Relaxed structures from a DFT study of B on C's site next to Mg on C's site in C (Fd-3m)

They can include metastable forms and reference structures, such as a clean host or a free molecule. Learned potentials proposed many of the starting structures, and made any amorphous part.

A periodic cell (BC254Mg, charge +1, net moment 2 μB), relaxed in r2SCAN:
256
Lattice="-7.1201 7.1201 7.1201 7.1201 -7.1201 7.1201 7.1201 7.1201 -7.1201" pbc="T T T"
C 6.251 6.218 -6.203
C 7.146 5.334 -5.312
C 5.338 7.119 -5.329
C 6.234 4.445 -4.439
C 4.45 6.23 -4.445
C 3.564 3.561 -3.558
C 7.122 3.557 -3.553
C 5.342 5.339 -3.555
C 3.559 7.122 -3.555
C 2.677 2.676 -2.671
C 6.229 2.668 -2.667
C 9.781 2.68 -2.669
C 4.451 4.451 -2.668
C 8.01 4.453 -2.667
C 2.671 6.232 -2.668
C 6.23 6.23 -2.668
C 4.45 8.01 -2.668
C 2.672 9.79 -2.667
C 3.563 1.781 -1.78
C 7.116 1.782 -1.778
C 10.669 1.8 -1.779
C 1.79 3.57 -1.782
C 5.34 3.561 -1.779
C 8.895 3.567 -1.778
C 3.562 5.342 -1.78
C 7.119 5.342 -1.779
C 1.78 7.12 -1.779
C 5.339 7.119 -1.78
C 3.561 8.9 -1.779
C 1.786 10.675 -1.778
C 2.674 0.892 -0.89
C 6.228 0.89 -0.89
C 9.763 0.912 -0.878
C 0.908 2.688 -0.886
C 4.451 2.671 -0.89
C 7.997 2.682 -0.889
C 2.674 4.455 -0.891
C 6.227 4.454 -0.89
C 0.89 6.231 -0.89
C 4.45 6.231 -0.891
C 2.673 8.008 -0.89
C 6.227 8.008 -0.892
C 0.902 9.777 -0.889
C 0.02 -0.001 0.011
C 7.115 0.002 0.001
C 1.785 1.781 0
C 5.339 1.78 -0.002
C 8.872 1.807 0.007
C 0 3.566 0
C 3.561 3.561 -0.002
C 7.112 3.567 0
C 1.78 5.341 -0.002
C 5.339 5.341 -0.002
C 3.561 7.119 -0.002
C 1.786 8.893 0
C 0.026 10.652 0.007
C 10.531 0.136 0.149
C 2.673 -0.89 0.891
C 6.228 -0.888 0.889
C 9.77 -0.881 0.91
C 0.899 0.889 0.899
C 4.45 0.888 0.887
C 7.998 0.895 0.896
C 11.557 0.912 0.917
C -0.891 2.68 0.899
C 2.672 2.669 0.888
C 6.226 2.67 0.888
C 9.784 2.681 0.895
C 4.45 4.449 0.887
C 0.888 4.452 0.888
C 8.008 4.453 0.888
C 2.669 6.23 0.887
C 6.231 6.231 0.885
C 0.89 8.007 0.888
C 4.45 8.012 0.885
C -0.886 9.779 0.896
C 2.672 9.789 0.888
C 0.901 11.565 0.895
C 3.562 -1.779 1.78
C 7.118 -1.776 1.779
C 10.683 -1.777 1.786
C 1.786 -0.002 1.785
C 5.339 0 1.779
C 8.873 0.004 1.806
C -0.001 1.78 1.782
C 3.56 1.773 1.774
C 7.113 1.783 1.783
C 10.673 1.807 1.808
C -1.782 3.567 1.785
C 1.776 3.557 1.774
C 5.338 3.555 1.773
C 8.896 3.567 1.783
C -0.008 5.34 1.774
C 3.558 5.338 1.773
C 7.12 5.34 1.774
C -1.78 7.119 1.779
C 1.774 7.118 1.773
C 5.341 7.122 1.771
C 0.002 8.894 1.783
C 3.559 8.901 1.774
C -1.776 10.654 1.806
C 1.786 10.677 1.783
C 2.672 -2.668 2.671
C 6.231 -2.662 2.665
C 9.792 -2.667 2.67
C 0.902 -0.891 2.683
C 4.45 -0.889 2.67
C 7.999 -0.887 2.681
C -0.89 0.89 2.674
C 2.672 0.887 2.67
C 6.227 0.89 2.672
C 9.784 0.895 2.681
C -2.671 2.682 2.683
C 0.888 2.669 2.67
C 4.449 2.657 2.658
C 8.008 2.671 2.672
C 2.664 4.445 2.659
C 6.229 4.442 2.661
C -0.894 4.453 2.67
C -2.669 6.231 2.67
C 0.877 6.229 2.658
C 4.45 6.23 2.661
C -0.891 8.007 2.672
C 2.661 8.009 2.661
C -2.668 9.779 2.681
C 0.89 9.789 2.672
C 3.553 3.532 3.534
C 1.751 5.334 3.534
C 5.339 5.329 3.54
C 3.549 7.119 3.54
C 3.559 -3.554 3.559
C 7.128 -3.545 3.551
C 1.786 -1.78 3.567
C 5.34 -1.776 3.559
C 8.901 -1.776 3.562
C 0.001 -0.002 3.564
C 3.561 -0.001 3.561
C 7.113 0.001 3.566
C -1.782 1.782 3.564
C 1.777 1.773 3.557
C 5.338 1.776 3.559
C 8.897 1.783 3.567
C -3.56 3.567 3.567
C -0.007 3.557 3.557
C 7.119 3.558 3.561
C -1.781 5.342 3.561
C -3.557 7.121 3.559
C -0.004 7.119 3.559
C -1.779 8.894 3.566
C 1.777 8.9 3.561
C 6.241 -4.421 4.438
C 4.45 -2.665 4.449
C 8.015 -2.662 4.449
C 4.45 0.888 4.45
C 2.664 2.659 4.445
C 6.23 2.666 4.45
C 0.878 4.445 4.445
C 4.437 4.423 4.429
C -4.446 6.231 4.449
C -0.892 6.23 4.45
C 2.643 6.218 4.429
C 6.267 6.189 4.413
C 0.886 8.01 4.45
C 4.408 8.047 4.413
C 2.673 -0.89 4.453
C 6.227 -0.888 4.452
C 0.888 0.887 4.451
C 8.008 0.89 4.453
C -0.893 2.668 4.451
C 8.019 4.442 4.451
C -2.67 4.454 4.453
C -2.669 8.008 4.452
B 5.703 7.483 4.977
C 3.411 5.191 5.204
C 7.159 -5.3 5.327
C 5.341 -3.551 5.339
C 3.561 -1.778 5.341
C 7.121 -1.776 5.34
C 1.78 -0.001 5.34
C 5.339 0 5.341
C -0.007 1.774 5.339
C 3.559 1.775 5.338
C 7.121 1.776 5.342
C 1.753 3.534 5.336
C 5.338 3.549 5.342
C -1.781 3.561 5.34
C -3.558 5.341 5.341
C -0.005 5.339 5.338
C 7.14 5.329 5.341
C -5.331 7.122 5.339
C -1.781 7.119 5.341
C 1.768 7.119 5.342
Mg 4.627 6.407 6.052
C 4.45 -4.441 6.23
C 2.669 -2.666 6.23
C 6.231 -2.665 6.23
C 0.89 -0.889 6.229
C 4.45 -0.889 6.23
C 2.671 0.889 6.228
C 6.23 0.888 6.23
C -2.67 2.671 6.229
C 0.879 2.659 6.228
C 4.45 2.665 6.23
C -4.447 4.449 6.23
C 2.65 4.43 6.221
C 6.251 4.423 6.243
C -0.892 4.451 6.228
C -6.222 6.23 6.23
C -2.67 6.231 6.23
C 0.884 6.23 6.23
C 6.267 -6.193 6.272
C 5.339 -5.32 7.131
C 3.558 -3.553 7.122
C 1.78 -1.778 7.119
C 5.339 -1.778 7.119
C 0.001 0.001 7.117
C 3.562 0 7.118
C 7.119 -0.001 7.119
C -1.78 1.781 7.117
C 1.781 1.779 7.116
C 5.342 1.775 7.121
C -3.558 3.561 7.119
C -0.002 3.561 7.116
C 3.563 3.554 7.117
C -5.334 5.338 7.122
C -1.781 5.342 7.118
C 1.774 5.343 7.117
C -3.558 7.119 7.119
C 5.475 5.191 7.269
C 4.45 -2.666 8.011
C 2.674 -0.889 8.006
C 6.227 -0.89 8.007
C 0.895 0.891 8.003
C 4.451 0.889 8.009
C -0.89 2.675 8.003
C 2.672 2.67 8.007
C 4.459 4.43 8.03
C -2.67 4.455 8.006
C 0.889 4.453 8.007
C 3.561 -1.778 8.9
C 1.79 0.002 8.89
C 0.008 1.789 8.885
C 3.564 1.779 8.899
C -1.779 3.57 8.89
C 1.784 3.565 8.896
C 2.672 -2.667 9.791
C 0.908 -0.894 9.772
C -0.879 0.902 9.762
C 2.677 0.891 9.785
C -2.674 2.688 9.772
C 0.896 2.677 9.784
C 0.039 0.013 10.641
C -1.768 1.82 10.641
C 1.785 -1.78 10.679
C 1.795 1.789 10.672
C 0.918 0.902 11.558

A periodic cell (BC254Mg, net moment 1 μB), relaxed in r2SCAN:
256
Lattice="-7.1201 7.1201 7.1201 7.1201 -7.1201 7.1201 7.1201 7.1201 -7.1201" pbc="T T T"
C 9.788 4.451 -4.448
C 7.117 3.565 -3.557
C 10.677 3.561 -3.559
C 5.36 5.341 -3.585
C 8.898 5.339 -3.557
C 6.223 2.676 -2.664
C 9.788 2.675 -2.665
C 4.462 4.475 -2.69
C 8.008 4.452 -2.668
C 6.237 6.235 -2.675
C 4.454 8.024 -2.678
C 3.672 5.48 -1.927
C 3.557 1.777 -1.772
C 7.117 1.782 -1.775
C 10.677 1.781 -1.779
C 5.331 3.567 -1.773
C 8.897 3.562 -1.777
C 7.119 5.342 -1.78
C 5.363 7.148 -1.782
C 3.561 8.908 -1.783
C 1.781 10.683 -1.778
C 9.788 0.891 -0.889
C 4.462 2.649 -0.865
C 8.008 2.672 -0.888
C 11.566 2.67 -0.89
C 6.226 4.45 -0.889
C 9.788 4.451 -0.889
C 8.008 6.229 -0.889
C 4.471 6.256 -0.917
C 2.669 8.019 -0.891
C 0.888 9.795 -0.889
C 0.889 13.348 -0.889
Mg 2.521 4.601 -0.739
C 3.56 -0.005 0.004
C 10.677 0 -0.001
C 1.784 1.767 0.007
C 5.36 1.755 0.001
C 8.898 1.782 -0.001
C 12.453 1.775 -0.002
C 7.119 3.56 0.002
C 5.337 5.335 -0.004
C 8.898 5.339 0
C 3.572 7.139 -0.004
C 1.778 8.909 0.001
C -0.002 10.683 0.001
C 3.672 3.413 0.14
B 1.438 5.682 0.343
C 2.669 -0.893 0.892
C 9.789 -0.889 0.888
C 0.89 0.885 0.892
C 4.454 0.877 0.899
C 8.011 0.889 0.889
C 11.567 0.892 0.886
C 2.697 2.626 0.931
C 6.237 2.665 0.896
C 9.789 2.677 0.885
C 0.859 4.405 0.927
C 4.471 4.422 0.916
C 8.008 4.45 0.89
C 6.227 6.227 0.888
C 2.713 6.265 0.926
C 0.88 8.036 0.901
C 4.456 8.019 0.888
C 2.668 9.795 0.892
C 0.892 11.572 0.888
C 3.557 -1.782 1.781
C 10.68 -1.776 1.775
C 1.781 -0.006 1.785
C 5.341 -0.007 1.783
C 8.901 0.005 1.774
C 12.461 0.003 1.773
C 3.558 1.742 1.818
C 0 1.777 1.781
C 7.123 1.779 1.782
C 10.677 1.792 1.768
C 1.783 3.541 1.803
C 5.364 3.558 1.808
C 8.899 3.563 1.778
C -0.035 5.349 1.818
C 3.572 5.336 1.799
C 7.12 5.338 1.781
C 5.34 7.119 1.779
C 1.77 7.157 1.818
C -0.009 8.914 1.789
C 3.56 8.906 1.781
C 1.778 10.683 1.782
C 0.005 12.46 1.774
C 9.792 0.911 2.649
C 0.891 -0.891 2.67
C 4.447 -0.895 2.672
C 8.01 -0.888 2.665
C 11.574 -0.882 2.657
C -0.89 0.891 2.669
C 2.672 0.869 2.691
C 6.23 0.889 2.671
C 0.891 2.66 2.682
C 4.454 2.662 2.684
C 8.011 2.674 2.67
C -0.907 4.447 2.687
C 2.669 4.448 2.679
C 6.242 4.447 2.685
C 0.88 6.241 2.697
C 4.456 6.227 2.679
C 8.008 6.227 2.668
C -0.897 8.017 2.677
C 2.673 8.028 2.688
C 6.228 8.008 2.668
C 0.887 9.797 2.677
C 4.446 9.792 2.669
C -0.881 11.575 2.659
C 8.904 -1.774 3.547
C 10.678 0.037 3.523
C 10.677 -3.552 3.557
C 5.333 -1.782 3.556
C 0.003 0.001 3.559
C 3.557 -0.012 3.572
C 7.12 0.001 3.557
C -1.778 1.787 3.557
C 1.781 1.771 3.571
C 5.342 1.777 3.568
C 8.901 1.79 3.552
C -0.001 3.559 3.567
C 3.561 3.557 3.568
C 7.127 3.562 3.568
C -1.79 5.342 3.57
C 1.778 5.341 3.569
C 5.344 5.338 3.568
C 8.899 5.34 3.561
C -0.009 7.128 3.574
C 3.56 7.121 3.566
C 7.116 7.113 3.558
C -1.787 8.906 3.566
C 1.777 8.91 3.57
C 5.333 8.897 3.557
C 7.99 -2.68 4.422
C 6.222 -0.891 4.442
C 9.817 -0.85 4.407
C 8.011 0.901 4.441
C 9.789 2.675 4.449
C 4.446 -2.671 4.45
C 2.669 -0.896 4.457
C 0.891 0.889 4.454
C 4.448 0.887 4.455
C -0.89 2.673 4.452
C 2.669 2.668 4.455
C 6.231 2.672 4.454
C 4.45 4.45 4.454
C -2.675 4.451 4.454
C 0.888 4.451 4.455
C 8.012 4.45 4.455
C -0.896 6.231 4.458
C 2.668 6.232 4.455
C 6.229 6.227 4.453
C -2.675 8.011 4.455
C 0.887 8.016 4.458
C 4.447 8.009 4.452
C 8.75 -3.717 5.183
C 5.334 -3.562 5.339
C 3.556 -1.782 5.343
C 7.103 -1.78 5.329
C 1.778 -0.002 5.344
C 5.335 0 5.341
C 8.903 0.023 5.322
C 0.006 1.787 5.342
C 3.558 1.779 5.344
C 7.119 1.787 5.339
C -1.781 3.562 5.342
C 1.781 3.561 5.343
C 5.339 3.561 5.343
C -3.563 5.34 5.343
C -0.002 5.34 5.344
C 3.558 5.339 5.343
C 7.12 5.339 5.343
C -1.782 7.119 5.345
C 1.778 7.122 5.344
C 5.333 7.113 5.341
C 7.99 -4.479 6.22
C 6.224 -2.67 6.231
C 4.446 -0.889 6.232
C 7.979 -0.854 6.186
C -0.878 0.904 6.227
C 2.668 0.89 6.232
C 6.213 0.907 6.227
C -2.671 2.674 6.23
C 0.892 2.674 6.231
C 4.445 2.674 6.232
C -4.451 4.451 6.231
C -0.892 4.451 6.232
C 2.669 4.451 6.231
C 6.228 4.451 6.231
C -2.672 6.229 6.233
C 0.892 6.228 6.233
C 4.446 6.228 6.231
C -4.451 8.005 6.233
C -0.881 7.998 6.236
C 6.217 7.996 6.23
C 3.556 -3.557 7.118
C 7.103 -3.572 7.12
C 5.332 -1.779 7.122
C 0 0.001 7.119
C 3.556 0.001 7.121
C 7.085 0.037 7.13
C -1.776 1.787 7.118
C 1.779 1.78 7.12
C 5.33 1.789 7.122
C -3.562 3.562 7.12
C 0 3.562 7.12
C 3.557 3.562 7.121
C -5.34 5.339 7.12
C -1.782 5.339 7.121
C 1.78 5.34 7.12
C 5.338 5.34 7.12
C 0.005 7.114 7.12
C 7.118 7.116 7.12
C 6.222 -4.458 8.009
C 4.446 -2.669 8.011
C 2.667 -0.893 8.008
C 6.206 -0.88 8.021
C 0.888 0.887 8.007
C 4.443 0.895 8.012
C -0.891 2.673 8.007
C 2.667 2.671 8.009
C 6.224 2.677 8.012
C -2.675 4.45 8.008
C 0.889 4.45 8.008
C 4.448 4.452 8.009
C -0.889 6.227 8.01
C 6.231 6.23 8.008
C 5.335 -3.56 8.901
C 3.556 -1.779 8.901
C 1.778 -0.006 8.894
C 5.327 0.008 8.908
C -0.004 1.777 8.894
C 3.556 1.782 8.899
C -1.787 3.561 8.893
C 1.778 3.56 8.896
C 5.338 3.565 8.899
C -0.002 5.34 8.896
C 4.448 -4.446 9.788
C 2.668 -2.669 9.79
C 4.443 -0.889 9.795
C 2.667 0.879 9.779
C 0.885 2.665 9.779
C 4.445 2.674 9.792
C -0.903 4.449 9.777
C 2.669 4.452 9.785
C 3.558 -3.557 10.68
C 3.556 -0.001 10.682
C 1.777 1.755 10.655
C -0.027 3.556 10.651
C 2.667 -0.891 11.571
C 0.885 0.878 11.565
C -0.901 2.665 11.565
C 2.661 2.652 11.553
C 1.778 -0.005 12.461
C -0.026 1.751 12.456

A periodic cell (BC254Mg, charge -1), relaxed in r2SCAN:
256
Lattice="-7.1201 7.1201 7.1201 7.1201 -7.1201 7.1201 7.1201 7.1201 -7.1201" pbc="T T T"
C 9.788 4.45 -4.45
C 7.118 3.564 -3.558
C 10.677 3.56 -3.56
C 5.362 5.339 -3.582
C 8.899 5.339 -3.558
C 6.224 2.677 -2.663
C 9.788 2.674 -2.666
C 4.463 4.48 -2.684
C 8.009 4.452 -2.668
C 6.241 6.237 -2.675
C 4.457 8.024 -2.677
C 2.67 9.794 -2.671
C 3.692 5.497 -1.913
C 3.551 1.786 -1.771
C 7.118 1.782 -1.776
C 10.677 1.78 -1.779
C 5.333 3.568 -1.771
C 8.898 3.562 -1.778
C 7.121 5.342 -1.78
C 5.374 7.154 -1.778
C 3.563 8.907 -1.783
C 1.782 10.683 -1.778
C 2.668 0.89 -0.888
C 9.788 0.89 -0.889
C 4.463 2.656 -0.86
C 8.009 2.671 -0.888
C 11.566 2.669 -0.891
C 9.788 4.45 -0.89
C 6.229 4.452 -0.888
C 4.485 6.266 -0.921
C 2.671 8.016 -0.891
C 0.889 9.793 -0.889
C 0.889 13.349 -0.89
Mg 2.557 4.562 -0.778
C 3.559 -0.002 0.002
C 1.781 1.775 -0.001
C 5.362 1.757 -0.001
C 8.899 1.781 -0.001
C 12.451 1.772 -0.002
C 7.121 3.56 0.002
C 10.677 3.562 -0.002
C 5.344 5.339 -0.001
C 8.9 5.339 -0.001
C 3.578 7.139 -0.005
C 1.78 8.907 0
C -0.001 10.682 0.001
C 3.692 3.427 0.157
B 1.465 5.654 0.314
C 2.669 -0.891 0.89
C 9.789 -0.89 0.889
C 0.891 0.888 0.888
C 4.454 0.879 0.897
C 8.012 0.888 0.89
C 11.566 0.891 0.886
C 2.701 2.634 0.926
C 6.241 2.665 0.897
C 9.79 2.676 0.885
C 0.859 4.402 0.92
C 4.485 4.418 0.926
C 8.01 4.45 0.89
C 6.231 6.228 0.888
C 2.718 6.26 0.92
C 0.882 8.031 0.898
C 4.458 8.019 0.887
C 2.669 9.793 0.891
C 0.892 11.572 0.887
C 10.68 -1.778 1.778
C 1.781 -0.004 1.783
C 5.341 -0.006 1.782
C 8.901 0.003 1.776
C 12.461 0.002 1.774
C 3.557 1.746 1.815
C 0 1.777 1.779
C 7.125 1.778 1.782
C 10.677 1.79 1.769
C 1.784 3.541 1.799
C 5.374 3.562 1.815
C 8.9 3.563 1.779
C -0.032 5.344 1.812
C 3.578 5.335 1.799
C 7.124 5.339 1.783
C 5.342 7.119 1.779
C 1.775 7.152 1.812
C -0.007 8.911 1.787
C 3.561 8.905 1.78
C -1.782 10.684 1.781
C 1.779 10.682 1.781
C 0.006 12.459 1.774
C 9.788 -2.668 2.671
C 0.892 -0.891 2.668
C 4.446 -0.894 2.671
C 8.011 -0.892 2.669
C 11.574 -0.883 2.659
C -0.889 0.891 2.668
C 2.674 0.87 2.69
C 6.231 0.888 2.671
C 9.794 0.91 2.65
C 0.893 2.661 2.679
C 4.457 2.663 2.684
C 8.014 2.673 2.671
C -0.905 4.447 2.685
C 2.671 4.448 2.676
C 6.249 4.446 2.69
C 0.882 6.238 2.691
C 4.458 6.227 2.679
C 8.01 6.227 2.668
C -0.897 8.016 2.677
C 2.673 8.025 2.685
C 6.228 8.008 2.668
C -2.677 9.797 2.676
C 0.888 9.796 2.675
C 4.445 9.791 2.667
C -0.879 11.576 2.658
C 10.677 0.034 3.526
C 10.671 -3.552 3.567
C 5.331 -1.783 3.553
C 8.901 -1.781 3.555
C 0.005 0.002 3.559
C 3.557 -0.011 3.571
C 7.12 -0.001 3.557
C -1.778 1.787 3.557
C 1.782 1.772 3.569
C 5.343 1.777 3.568
C 8.902 1.788 3.553
C -3.561 3.563 3.56
C 0 3.559 3.565
C 3.563 3.557 3.567
C 7.131 3.562 3.571
C -1.789 5.341 3.568
C 1.78 5.34 3.567
C 5.347 5.337 3.569
C -0.007 7.127 3.571
C 3.561 7.12 3.565
C 7.118 7.114 3.559
C -1.787 8.907 3.567
C 1.778 8.908 3.568
C 5.332 8.897 3.557
C 4.446 -2.671 4.449
C 7.974 -2.702 4.415
C 6.22 -0.893 4.442
C 9.821 -0.854 4.415
C 8.013 0.899 4.442
C 2.67 -0.896 4.456
C 0.894 0.891 4.453
C 4.448 0.887 4.454
C -0.888 2.674 4.451
C 2.67 2.669 4.454
C 6.232 2.671 4.454
C 4.45 4.449 4.454
C 8.015 4.45 4.456
C -2.674 4.452 4.454
C 0.889 4.451 4.454
C -4.452 6.23 4.452
C -0.896 6.232 4.456
C 2.669 6.23 4.454
C 6.229 6.226 4.453
C -2.677 8.016 4.457
C 0.888 8.015 4.456
C 4.445 8.007 4.451
C 8.743 -3.693 5.207
C 5.333 -3.563 5.337
C 3.557 -1.783 5.342
C 7.101 -1.785 5.321
C 1.78 -0.002 5.343
C 5.334 0 5.339
C 8.904 0.019 5.321
C 0.011 1.79 5.342
C 3.559 1.78 5.343
C 7.12 1.785 5.339
C -1.78 3.563 5.341
C 1.782 3.562 5.343
C 5.34 3.56 5.343
C -3.562 5.341 5.342
C -0.001 5.341 5.343
C 3.558 5.337 5.343
C 7.121 5.339 5.343
C -1.782 7.121 5.344
C 1.779 7.121 5.343
C 5.329 7.109 5.342
C 7.974 -4.486 6.199
C 6.223 -2.672 6.229
C 0.89 -0.89 6.231
C 4.446 -0.89 6.231
C 7.979 -0.86 6.182
C -0.871 0.91 6.226
C 2.669 0.89 6.232
C 6.215 0.905 6.227
C -2.67 2.674 6.229
C 0.895 2.676 6.23
C 4.446 2.674 6.232
C 2.669 4.45 6.231
C -4.451 4.451 6.23
C -0.891 4.451 6.231
C 6.229 4.45 6.232
C -2.672 6.23 6.232
C 0.892 6.227 6.232
C 4.443 6.225 6.23
C -0.879 7.998 6.236
C 6.21 7.99 6.226
C 7.101 -3.579 7.115
C 5.333 -1.78 7.12
C 0.004 0.003 7.119
C 3.557 0 7.121
C 7.088 0.032 7.125
C -1.773 1.788 7.118
C 1.78 1.781 7.121
C 5.331 1.788 7.122
C -3.563 3.563 7.118
C 0.001 3.563 7.12
C 3.558 3.562 7.121
C -5.34 5.34 7.119
C -1.782 5.34 7.119
C 1.78 5.339 7.12
C 5.338 5.339 7.121
C 0.006 7.113 7.119
C 3.557 7.118 7.12
C 7.116 7.116 7.119
C 6.22 -4.459 8.007
C 4.446 -2.669 8.011
C 2.667 -0.893 8.007
C 6.209 -0.882 8.018
C 0.89 0.888 8.007
C 4.443 0.895 8.012
C -0.891 2.673 8.006
C 2.668 2.671 8.011
C 6.224 2.676 8.012
C -2.677 4.45 8.005
C 0.889 4.45 8.009
C 4.448 4.452 8.011
C -0.889 6.227 8.01
C 6.231 6.23 8.007
C 5.334 -3.561 8.9
C 3.557 -1.779 8.901
C 1.78 -0.007 8.894
C 5.329 0.007 8.907
C -0.002 1.778 8.894
C 3.555 1.782 8.901
C -1.791 3.562 8.889
C 1.777 3.56 8.898
C -3.564 5.339 8.899
C -0.004 5.339 8.896
C 4.448 -4.446 9.787
C 2.669 -2.669 9.791
C 4.443 -0.888 9.795
C 2.664 0.878 9.779
C 0.882 2.665 9.779
C -0.91 4.446 9.77
C -0.035 3.562 10.646
C 1.78 -1.78 10.682
C 3.555 0.001 10.682
C 1.781 1.757 10.658
C 0.882 0.879 11.565
C -0.905 2.663 11.563
C 2.639 2.656 11.556
C 1.777 -0.002 12.46
C -0.035 1.746 12.463
